Relaxed structures from a DFT study of the Σ83 (992)[1-10] symmetric tilt grain boundary in bcc Mo

They can include metastable forms and reference structures, such as a clean host or a free molecule. Learned potentials proposed many of the starting structures, and made any amorphous part.

One form of the boundary (Mo102), relaxed in r2SCAN:
102
Lattice="4.4559 0 0 0 14.3525 0 0 0 25.4113" pbc="T T T"
Mo 3.342 12.601 0.006
Mo 1.114 11.042 0.087
Mo 3.342 9.485 0.199
Mo 1.114 7.932 0.447
Mo 3.342 6.363 0.738
Mo 1.114 4.757 1.063
Mo 3.342 3.237 1.373
Mo 1.114 1.68 1.701
Mo 3.342 0.12 2.01
Mo 1.114 12.917 2.19
Mo 3.342 11.363 2.347
Mo 1.114 9.819 2.486
Mo 3.342 8.271 2.685
Mo 1.114 6.705 2.932
Mo 3.342 5.149 3.222
Mo 1.114 3.588 3.548
Mo 3.342 2.028 3.873
Mo 1.114 0.472 4.163
Mo 3.342 13.258 4.411
Mo 1.114 11.709 4.61
Mo 3.342 10.165 4.748
Mo 1.114 8.612 4.906
Mo 3.342 7.056 5.085
Mo 1.114 5.496 5.394
Mo 3.342 3.939 5.723
Mo 1.114 2.419 6.032
Mo 3.342 0.813 6.358
Mo 1.114 13.597 6.648
Mo 3.342 12.043 6.897
Mo 1.114 10.486 7.008
Mo 3.342 8.928 7.089
Mo 1.114 7.353 7.25
Mo 3.342 5.8 7.484
Mo 1.114 4.434 8.042
Mo 3.342 2.905 8.223
Mo 1.114 1.376 8.373
Mo 3.342 13.856 8.843
Mo 1.114 12.172 9.249
Mo 3.342 7.425 9.28
Mo 1.114 8.978 9.273
Mo 3.342 10.591 9.287
Mo 1.114 0.248 10.521
Mo 3.342 1.802 10.527
Mo 1.114 3.415 10.514
Mo 3.342 4.996 10.551
Mo 1.114 6.68 10.958
Mo 3.342 8.552 11.428
Mo 1.114 10.081 11.578
Mo 3.342 11.61 11.759
Mo 1.114 12.976 12.317
Mo 3.342 0.177 12.551
Mo 1.114 1.752 12.712
Mo 3.342 3.31 12.793
Mo 1.114 4.867 12.904
Mo 3.342 6.42 13.153
Mo 1.114 7.989 13.443
Mo 3.342 9.595 13.769
Mo 1.114 11.116 14.078
Mo 3.342 12.673 14.407
Mo 1.114 14.233 14.716
Mo 3.342 1.435 14.895
Mo 1.114 2.989 15.053
Mo 3.342 4.533 15.191
Mo 1.114 6.081 15.39
Mo 3.342 7.648 15.637
Mo 1.114 9.204 15.928
Mo 3.342 10.764 16.253
Mo 1.114 12.325 16.578
Mo 3.342 13.881 16.869
Mo 1.114 1.095 17.116
Mo 3.342 2.643 17.315
Mo 1.114 4.187 17.454
Mo 3.342 5.741 17.611
Mo 1.114 7.296 17.791
Mo 3.342 8.856 18.1
Mo 1.114 10.413 18.428
Mo 3.342 11.934 18.738
Mo 1.114 13.54 19.063
Mo 3.342 0.756 19.354
Mo 1.114 2.309 19.602
Mo 3.342 3.866 19.714
Mo 1.114 5.425 19.795
Mo 3.342 6.999 19.956
Mo 1.114 8.553 20.19
Mo 3.342 9.919 20.747
Mo 1.114 11.448 20.928
Mo 3.342 12.977 21.079
Mo 1.114 0.496 21.549
Mo 3.342 2.18 21.955
Mo 1.114 3.761 21.993
Mo 3.342 5.374 21.979
Mo 1.114 6.928 21.986
Mo 3.342 10.937 23.219
Mo 1.114 12.55 23.233
Mo 3.342 14.104 23.226
Mo 1.114 9.357 23.257
Mo 3.342 7.672 23.663
Mo 1.114 5.8 24.133
Mo 3.342 4.271 24.284
Mo 1.114 2.742 24.465
Mo 3.342 1.377 25.022
Mo 1.114 14.175 25.256

One form of the boundary (Mo100), relaxed in r2SCAN:
100
Lattice="4.4559 0 0 0 14.3525 0 0 0 24.8375" pbc="T T T"
Mo 1.114 11.206 0.043
Mo 3.342 9.631 0.138
Mo 1.114 8.083 0.301
Mo 3.342 6.535 0.597
Mo 1.114 4.97 0.912
Mo 3.342 3.408 1.247
Mo 1.114 1.866 1.569
Mo 3.342 0.306 1.883
Mo 1.114 13.107 2.118
Mo 3.342 11.541 2.273
Mo 1.114 9.988 2.396
Mo 3.342 8.422 2.552
Mo 1.114 6.87 2.786
Mo 3.342 5.31 3.1
Mo 1.114 3.768 3.422
Mo 3.342 2.206 3.757
Mo 1.114 0.641 4.072
Mo 3.342 13.445 4.369
Mo 1.114 11.898 4.531
Mo 3.342 10.322 4.627
Mo 1.114 8.775 4.71
Mo 3.342 7.187 4.966
Mo 1.114 5.66 5.281
Mo 3.342 4.178 5.629
Mo 1.114 2.656 5.853
Mo 3.342 0.949 6.274
Mo 1.114 13.737 6.676
Mo 1.114 10.557 6.836
Mo 3.342 12.112 6.817
Mo 3.342 8.986 6.887
Mo 1.114 7.456 7.009
Mo 3.342 6.185 7.839
Mo 1.114 4.694 7.931
Mo 3.342 3.153 8.015
Mo 1.114 1.638 8.114
Mo 1.114 8.815 8.974
Mo 3.342 10.329 9.073
Mo 1.114 11.871 9.157
Mo 3.342 13.361 9.248
Mo 1.114 0.28 10.079
Mo 3.342 1.81 10.201
Mo 1.114 3.381 10.252
Mo 3.342 4.936 10.271
Mo 1.114 6.561 10.412
Mo 3.342 8.125 10.814
Mo 1.114 9.833 11.235
Mo 3.342 11.354 11.459
Mo 1.114 12.837 11.807
Mo 3.342 0.011 12.122
Mo 1.114 1.599 12.378
Mo 3.342 3.146 12.461
Mo 1.114 4.722 12.557
Mo 3.342 6.269 12.719
Mo 1.114 7.817 13.016
Mo 3.342 9.383 13.331
Mo 1.114 10.944 13.666
Mo 3.342 12.487 13.988
Mo 1.114 14.047 14.302
Mo 3.342 1.246 14.536
Mo 1.114 2.812 14.692
Mo 3.342 4.364 14.815
Mo 1.114 5.93 14.97
Mo 3.342 7.482 15.205
Mo 1.114 9.042 15.519
Mo 3.342 10.585 15.841
Mo 1.114 12.146 16.176
Mo 3.342 13.711 16.491
Mo 1.114 0.907 16.787
Mo 3.342 2.455 16.95
Mo 1.114 4.03 17.045
Mo 3.342 5.578 17.129
Mo 1.114 7.165 17.384
Mo 3.342 8.692 17.7
Mo 1.114 10.174 18.048
Mo 3.342 11.696 18.271
Mo 1.114 13.404 18.692
Mo 3.342 0.615 19.095
Mo 1.114 2.24 19.236
Mo 3.342 3.795 19.254
Mo 1.114 5.366 19.306
Mo 3.342 6.897 19.427
Mo 1.114 8.167 20.258
Mo 3.342 9.658 20.35
Mo 1.114 11.2 20.434
Mo 3.342 12.714 20.533
Mo 3.342 5.538 21.392
Mo 1.114 4.023 21.492
Mo 3.342 2.482 21.576
Mo 1.114 0.991 21.667
Mo 3.342 14.073 22.498
Mo 1.114 12.543 22.619
Mo 1.114 9.416 22.69
Mo 3.342 10.971 22.671
Mo 3.342 7.792 22.831
Mo 1.114 6.227 23.233
Mo 3.342 4.52 23.654
Mo 1.114 2.998 23.878
Mo 3.342 1.516 24.226
Mo 1.114 14.342 24.541
Mo 3.342 12.754 24.797

One form of the boundary (Mo104), relaxed in r2SCAN:
104
Lattice="4.4559 0 0 0 14.3525 0 0 0 25.9067" pbc="T T T"
Mo 1.114 14.327 0.026
Mo 3.342 12.792 0.221
Mo 1.114 11.249 0.423
Mo 3.342 9.713 0.604
Mo 1.114 8.156 0.815
Mo 3.342 6.582 1.036
Mo 1.114 5 1.295
Mo 3.342 3.436 1.56
Mo 1.114 1.871 1.89
Mo 3.342 0.318 2.192
Mo 1.114 13.123 2.47
Mo 3.342 11.594 2.701
Mo 1.114 10.05 2.865
Mo 3.342 8.506 3.023
Mo 1.114 6.931 3.205
Mo 3.342 5.368 3.412
Mo 1.114 3.78 3.716
Mo 3.342 2.221 4.044
Mo 1.114 0.67 4.411
Mo 3.342 13.474 4.731
Mo 1.114 11.944 5.02
Mo 1.114 8.828 5.246
Mo 3.342 10.396 5.158
Mo 3.342 7.277 5.337
Mo 1.114 5.664 5.551
Mo 3.342 4.133 5.79
Mo 1.114 2.708 6.264
Mo 3.342 1.211 6.483
Mo 1.114 13.795 6.972
Mo 3.342 12.224 7.377
Mo 3.342 5.833 7.547
Mo 1.114 7.389 7.479
Mo 3.342 8.977 7.468
Mo 1.114 10.551 7.462
Mo 3.342 0.298 8.748
Mo 1.114 1.855 8.705
Mo 3.342 3.439 8.753
Mo 1.114 5.094 9.118
Mo 3.342 7.124 9.601
Mo 1.114 8.646 9.696
Mo 3.342 10.221 9.789
Mo 1.114 11.714 9.926
Mo 3.342 13.086 10.573
Mo 1.114 0.278 10.784
Mo 3.342 1.863 10.959
Mo 1.114 3.391 11.099
Mo 3.342 4.976 11.312
Mo 1.114 6.537 11.576
Mo 3.342 8.193 11.862
Mo 1.114 9.75 12.055
Mo 3.342 11.266 12.336
Mo 1.114 12.81 12.661
Mo 3.342 0.025 12.979
Mo 1.114 1.56 13.175
Mo 3.342 3.104 13.377
Mo 1.114 4.64 13.557
Mo 3.342 6.197 13.768
Mo 1.114 7.771 13.99
Mo 3.342 9.353 14.248
Mo 1.114 10.917 14.514
Mo 3.342 12.482 14.844
Mo 1.114 14.034 15.146
Mo 3.342 1.23 15.423
Mo 1.114 2.758 15.654
Mo 3.342 4.303 15.818
Mo 1.114 5.846 15.976
Mo 3.342 7.421 16.158
Mo 1.114 8.984 16.365
Mo 3.342 10.573 16.669
Mo 1.114 12.131 16.998
Mo 3.342 13.682 17.365
Mo 1.114 0.879 17.685
Mo 3.342 2.409 17.973
Mo 1.114 3.956 18.111
Mo 3.342 5.524 18.199
Mo 1.114 7.075 18.291
Mo 3.342 8.689 18.504
Mo 1.114 10.219 18.743
Mo 3.342 11.645 19.217
Mo 1.114 13.142 19.436
Mo 3.342 0.558 19.925
Mo 1.114 2.129 20.33
Mo 3.342 3.801 20.415
Mo 1.114 5.375 20.421
Mo 3.342 6.964 20.433
Mo 1.114 8.519 20.501
Mo 1.114 10.914 21.707
Mo 3.342 12.497 21.658
Mo 1.114 14.055 21.701
Mo 3.342 9.259 22.071
Mo 3.342 5.707 22.649
Mo 1.114 7.228 22.554
Mo 1.114 4.132 22.743
Mo 3.342 2.638 22.88
Mo 1.114 1.266 23.526
Mo 3.342 14.075 23.738
Mo 1.114 12.49 23.913
Mo 3.342 10.961 24.052
Mo 1.114 9.376 24.266
Mo 3.342 7.816 24.529
Mo 1.114 6.159 24.816
Mo 3.342 4.603 25.008
Mo 1.114 3.086 25.289
Mo 3.342 1.543 25.614

One form of the boundary (Mo202), relaxed in r2SCAN:
202
Lattice="8.9117 0 0 4.4559 14.3525 0 0 0 25.1508" pbc="T T T"
Mo 5.569 11.11 0.064
Mo 10.027 11.103 0.059
Mo 3.342 9.539 0.155
Mo 7.797 9.54 0.152
Mo 5.575 7.991 0.372
Mo 10.021 7.989 0.365
Mo 3.37 6.437 0.654
Mo 7.771 6.437 0.655
Mo 10.023 4.832 1.027
Mo 5.573 4.877 0.953
Mo 3.345 3.319 1.323
Mo 7.795 3.318 1.324
Mo 1.111 1.758 1.652
Mo 5.573 1.77 1.654
Mo 3.345 0.199 1.957
Mo 7.795 0.201 1.956
Mo 5.569 12.993 2.149
Mo 10.026 12.997 2.149
Mo 7.797 11.431 2.3
Mo 12.255 11.434 2.299
Mo 5.576 9.885 2.435
Mo 10.02 9.886 2.435
Mo 3.341 8.336 2.615
Mo 7.798 8.33 2.625
Mo 5.576 6.781 2.871
Mo 10.02 6.777 2.867
Mo 3.349 5.226 3.168
Mo 7.791 5.229 3.176
Mo 5.581 3.676 3.489
Mo 10.015 3.669 3.499
Mo 3.343 2.104 3.811
Mo 7.797 2.122 3.828
Mo 1.111 0.549 4.108
Mo 5.573 0.55 4.11
Mo 7.798 13.328 4.358
Mo 12.254 13.335 4.361
Mo 5.573 11.782 4.549
Mo 10.023 11.78 4.546
Mo 3.343 10.232 4.677
Mo 7.796 10.224 4.698
Mo 5.576 8.677 4.823
Mo 10.019 8.678 4.826
Mo 3.341 7.121 5.014
Mo 7.799 7.118 5.081
Mo 5.605 5.576 5.371
Mo 9.991 5.576 5.369
Mo 3.344 4.001 5.64
Mo 7.797 4.078 5.728
Mo 1.104 2.514 5.957
Mo 5.58 2.515 5.955
Mo 3.341 0.872 6.297
Mo 7.798 0.879 6.305
Mo 5.569 13.667 6.598
Mo 10.026 13.665 6.598
Mo 7.799 12.09 6.814
Mo 12.253 12.074 6.808
Mo 5.569 10.538 6.918
Mo 10.027 10.535 6.918
Mo 3.343 8.965 6.97
Mo 7.797 8.971 7.056
Mo 5.586 7.413 7.187
Mo 10.01 7.414 7.187
Mo 3.342 5.823 7.381
Mo 7.798 6.072 7.866
Mo 5.609 4.545 8
Mo 9.987 4.546 8
Mo 3.344 2.971 8.124
Mo 7.796 3.01 8.151
Mo 1.11 1.485 8.263
Mo 5.574 1.483 8.262
Mo 7.797 13.799 8.795
Mo 12.255 13.804 8.8
Mo 3.34 7.443 9.116
Mo 5.585 8.983 9.139
Mo 10.01 8.982 9.139
Mo 3.341 10.562 9.18
Mo 7.798 10.552 9.185
Mo 5.569 12.125 9.162
Mo 10.026 12.129 9.16
Mo 1.115 0.232 10.339
Mo 5.57 0.23 10.34
Mo 3.342 1.803 10.396
Mo 7.798 1.792 10.401
Mo 1.124 3.383 10.391
Mo 5.56 3.381 10.395
Mo 3.341 5.001 10.412
Mo 7.799 4.968 10.412
Mo 5.657 6.611 10.649
Mo 9.94 6.613 10.659
Mo 7.797 8.222 10.978
Mo 3.342 8.479 11.286
Mo 5.587 9.993 11.426
Mo 10.008 9.994 11.427
Mo 7.798 11.489 11.647
Mo 12.253 11.527 11.626
Mo 5.578 12.915 12.127
Mo 10.017 12.915 12.13
Mo 3.342 0.099 12.367
Mo 7.797 0.104 12.37
Mo 1.114 1.69 12.557
Mo 5.569 1.691 12.559
Mo 3.341 3.25 12.634
Mo 7.799 3.243 12.639
Mo 5.57 4.813 12.728
Mo 10.026 4.814 12.73
Mo 3.346 6.364 12.941
Mo 7.793 6.362 12.947
Mo 5.597 7.915 13.23
Mo 9.998 7.915 13.23
Mo 7.795 9.476 13.529
Mo 3.344 9.52 13.603
Mo 5.573 11.035 13.899
Mo 10.022 11.033 13.898
Mo 7.795 12.583 14.229
Mo 12.257 12.594 14.228
Mo 5.572 14.152 14.532
Mo 10.023 14.154 14.532
Mo 3.341 1.356 14.724
Mo 7.798 1.359 14.724
Mo 1.113 2.919 14.875
Mo 5.571 2.921 14.875
Mo 3.348 4.467 15.011
Mo 7.792 4.468 15.01
Mo 5.569 6.022 15.201
Mo 10.026 6.016 15.19
Mo 3.348 7.575 15.443
Mo 7.792 7.572 15.447
Mo 10.018 9.126 15.743
Mo 5.577 9.123 15.752
Mo 3.353 10.683 16.075
Mo 7.787 10.677 16.064
Mo 5.571 12.231 16.404
Mo 10.025 12.248 16.387
Mo 7.795 13.802 16.685
Mo 12.256 13.803 16.684
Mo 1.114 1.017 16.937
Mo 5.57 1.024 16.934
Mo 3.345 2.572 17.122
Mo 7.795 2.57 17.124
Mo 5.571 4.128 17.273
Mo 10.024 4.121 17.252
Mo 3.348 5.675 17.401
Mo 7.792 5.676 17.398
Mo 10.027 7.231 17.59
Mo 5.569 7.234 17.656
Mo 3.376 8.777 17.945
Mo 7.763 8.776 17.946
Mo 10.024 10.352 18.215
Mo 5.571 10.274 18.303
Mo 7.788 11.837 18.53
Mo 12.263 11.839 18.532
Mo 5.569 13.473 18.881
Mo 10.026 13.48 18.873
Mo 3.341 0.687 19.174
Mo 7.798 0.686 19.173
Mo 1.115 2.278 19.383
Mo 5.569 2.263 19.389
Mo 3.341 3.817 19.493
Mo 7.799 3.815 19.494
Mo 10.025 5.387 19.546
Mo 5.571 5.382 19.632
Mo 3.358 6.938 19.762
Mo 7.782 6.939 19.762
Mo 10.025 8.53 19.956
Mo 5.569 8.28 20.442
Mo 3.38 9.806 20.575
Mo 7.759 9.807 20.576
Mo 5.571 11.343 20.726
Mo 10.024 11.382 20.7
Mo 7.794 12.87 20.837
Mo 12.258 12.867 20.838
Mo 1.113 0.549 21.375
Mo 5.571 0.553 21.371
Mo 3.342 2.223 21.735
Mo 7.798 2.227 21.737
Mo 3.358 5.37 21.714
Mo 7.783 5.37 21.714
Mo 10.027 6.91 21.691
Mo 5.569 3.801 21.761
Mo 10.027 3.791 21.756
Mo 7.798 14.123 22.915
Mo 12.253 14.12 22.914
Mo 5.568 9.384 22.988
Mo 10.026 9.351 22.988
Mo 7.808 10.971 22.971
Mo 12.243 10.969 22.967
Mo 10.025 12.549 22.971
Mo 5.57 12.561 22.977
Mo 3.428 7.739 23.234
Mo 7.711 7.742 23.224
Mo 5.57 6.13 23.553
Mo 10.026 5.874 23.861
Mo 3.36 4.359 24.002
Mo 7.781 4.36 24.001
Mo 1.115 2.826 24.202
Mo 5.57 2.864 24.223
Mo 3.35 1.437 24.705
Mo 7.79 1.438 24.702
Mo 5.571 14.249 24.945
Mo 10.025 14.253 24.942
Mo 7.798 12.661 25.135
Mo 12.253 12.663 25.133

The cleaved cell (Mo100), relaxed in r2SCAN:
100
Lattice="4.4559 0 0 0 14.3525 0 0 0 37.8375" pbc="T T F"
Mo 1.115 8.684 6.901
Mo 3.342 10.121 7.115
Mo 1.115 11.707 7.338
Mo 3.342 13.184 7.576
Mo 1.115 0.404 7.847
Mo 3.342 1.898 8.076
Mo 1.115 3.497 8.307
Mo 3.342 5.034 8.478
Mo 1.115 6.642 8.633
Mo 3.342 8.13 8.816
Mo 1.115 9.743 9.132
Mo 3.342 11.291 9.41
Mo 1.115 12.863 9.693
Mo 3.342 0.047 9.952
Mo 1.115 1.599 10.193
Mo 3.342 3.141 10.396
Mo 1.115 4.691 10.597
Mo 3.342 6.244 10.787
Mo 1.115 7.816 11.037
Mo 3.342 9.381 11.32
Mo 1.115 10.955 11.623
Mo 3.342 12.506 11.907
Mo 1.115 14.069 12.18
Mo 3.342 1.252 12.426
Mo 1.115 2.814 12.619
Mo 3.342 4.362 12.806
Mo 1.115 5.936 13.001
Mo 3.342 7.503 13.217
Mo 1.115 9.07 13.509
Mo 3.342 10.615 13.803
Mo 1.115 12.178 14.096
Mo 3.342 13.729 14.398
Mo 1.115 0.911 14.706
Mo 3.342 2.446 14.884
Mo 1.115 4.022 15.014
Mo 3.342 5.574 15.124
Mo 1.115 7.176 15.371
Mo 3.342 8.711 15.676
Mo 1.115 10.199 15.991
Mo 3.342 11.731 16.202
Mo 1.115 13.425 16.608
Mo 3.342 0.628 17.03
Mo 1.115 2.258 17.184
Mo 3.342 3.803 17.221
Mo 1.115 5.386 17.29
Mo 3.342 6.913 17.407
Mo 1.115 8.193 18.224
Mo 3.342 9.683 18.303
Mo 1.115 11.224 18.374
Mo 3.342 12.73 18.473
Mo 3.342 5.553 19.365
Mo 3.342 2.507 19.534
Mo 1.115 4.048 19.464
Mo 1.115 1.017 19.613
Mo 3.342 14.09 20.431
Mo 1.115 12.562 20.547
Mo 3.342 10.979 20.617
Mo 1.115 9.434 20.653
Mo 3.342 7.804 20.808
Mo 1.115 6.248 21.23
Mo 3.342 4.555 21.635
Mo 1.115 3.023 21.846
Mo 3.342 1.535 22.161
Mo 1.115 0 22.467
Mo 3.342 12.75 22.713
Mo 1.115 11.198 22.823
Mo 3.342 9.623 22.953
Mo 1.115 8.087 23.131
Mo 3.342 6.553 23.439
Mo 1.115 5.001 23.742
Mo 3.342 3.438 24.035
Mo 1.115 1.893 24.328
Mo 3.342 0.327 24.621
Mo 1.115 13.112 24.837
Mo 3.342 11.538 25.031
Mo 1.115 9.99 25.218
Mo 3.342 8.429 25.412
Mo 1.115 6.893 25.658
Mo 3.342 5.33 25.931
Mo 1.115 3.779 26.215
Mo 3.342 2.205 26.517
Mo 1.115 0.64 26.801
Mo 3.342 13.42 27.05
Mo 1.115 11.867 27.241
Mo 3.342 10.317 27.441
Mo 1.115 8.775 27.645
Mo 3.342 7.223 27.885
Mo 1.115 5.687 28.145
Mo 3.342 4.114 28.428
Mo 1.115 2.567 28.705
Mo 3.342 0.954 29.021
Mo 1.115 13.819 29.204
Mo 3.342 12.21 29.36
Mo 1.115 10.673 29.531
Mo 3.342 9.074 29.761
Mo 1.115 7.58 29.991
Mo 3.342 6.008 30.261
Mo 1.115 4.531 30.499
Mo 3.342 2.945 30.723
Mo 1.115 1.508 30.937

The cleaved cell (Mo100), relaxed in r2SCAN with forces of up to 0.11 eV/Å left:
100
Lattice="4.4559 0 0 0 14.3525 0 0 0 37.8375" pbc="T T F"
Mo 1.115 2.368 6.957
Mo 3.342 3.813 7.152
Mo 1.115 5.42 7.33
Mo 3.342 6.899 7.536
Mo 1.115 8.49 7.787
Mo 3.342 9.996 8.022
Mo 1.115 11.605 8.301
Mo 3.342 13.14 8.519
Mo 1.115 0.379 8.714
Mo 3.342 1.858 8.908
Mo 1.115 3.455 9.176
Mo 3.342 5.004 9.413
Mo 1.115 6.587 9.644
Mo 3.342 8.141 9.875
Mo 1.115 9.707 10.124
Mo 3.342 11.256 10.381
Mo 1.115 12.801 10.639
Mo 3.342 14.339 10.883
Mo 1.115 1.536 11.146
Mo 3.342 3.09 11.39
Mo 1.115 4.658 11.631
Mo 3.342 6.229 11.846
Mo 1.115 7.811 12.072
Mo 3.342 9.372 12.317
Mo 1.115 10.94 12.582
Mo 3.342 12.485 12.86
Mo 1.115 14.037 13.143
Mo 3.342 1.218 13.393
Mo 1.115 2.766 13.615
Mo 3.342 4.307 13.818
Mo 1.115 5.878 14.005
Mo 3.342 7.452 14.227
Mo 1.115 9.019 14.499
Mo 3.342 10.576 14.767
Mo 1.115 12.141 15.059
Mo 3.342 13.696 15.371
Mo 1.115 0.876 15.681
Mo 3.342 2.412 15.873
Mo 1.115 3.983 16.012
Mo 3.342 5.544 16.123
Mo 1.115 7.152 16.379
Mo 3.342 8.686 16.68
Mo 1.115 10.178 16.974
Mo 3.342 11.707 17.178
Mo 1.115 13.394 17.589
Mo 3.342 0.595 18.005
Mo 1.115 2.223 18.169
Mo 3.342 3.769 18.217
Mo 1.115 5.349 18.287
Mo 3.342 6.882 18.412
Mo 1.115 8.157 19.224
Mo 3.342 9.646 19.29
Mo 1.115 11.187 19.35
Mo 3.342 12.696 19.447
Mo 3.342 5.518 20.368
Mo 3.342 2.478 20.526
Mo 1.115 4.022 20.463
Mo 1.115 0.995 20.593
Mo 3.342 14.069 21.404
Mo 1.115 12.537 21.522
Mo 1.115 9.398 21.644
Mo 3.342 10.95 21.603
Mo 3.342 7.766 21.805
Mo 1.115 6.209 22.233
Mo 3.342 4.517 22.637
Mo 1.115 2.992 22.843
Mo 3.342 1.5 23.152
Mo 1.115 14.32 23.437
Mo 3.342 12.72 23.688
Mo 1.115 11.171 23.798
Mo 3.342 9.597 23.92
Mo 1.115 8.071 24.122
Mo 3.342 6.536 24.443
Mo 1.115 4.983 24.749
Mo 3.342 3.416 25.051
Mo 1.115 1.869 25.333
Mo 3.342 0.288 25.594
Mo 1.115 13.076 25.808
Mo 3.342 11.485 25.993
Mo 1.115 9.934 26.179
Mo 3.342 8.362 26.408
Mo 1.115 6.828 26.681
Mo 3.342 5.265 26.987
Mo 1.115 3.735 27.253
Mo 3.342 2.183 27.528
Mo 1.115 0.633 27.77
Mo 3.342 13.407 27.999
Mo 1.115 11.851 28.2
Mo 3.342 10.274 28.414
Mo 1.115 8.73 28.643
Mo 3.342 7.142 28.932
Mo 1.115 5.662 29.139
Mo 3.342 4.073 29.371
Mo 1.115 2.538 29.594
Mo 3.342 0.915 29.87
Mo 1.115 13.758 30.084
Mo 3.342 12.157 30.318
Mo 1.115 10.677 30.501
Mo 3.342 9.076 30.679
Mo 1.115 7.647 30.881
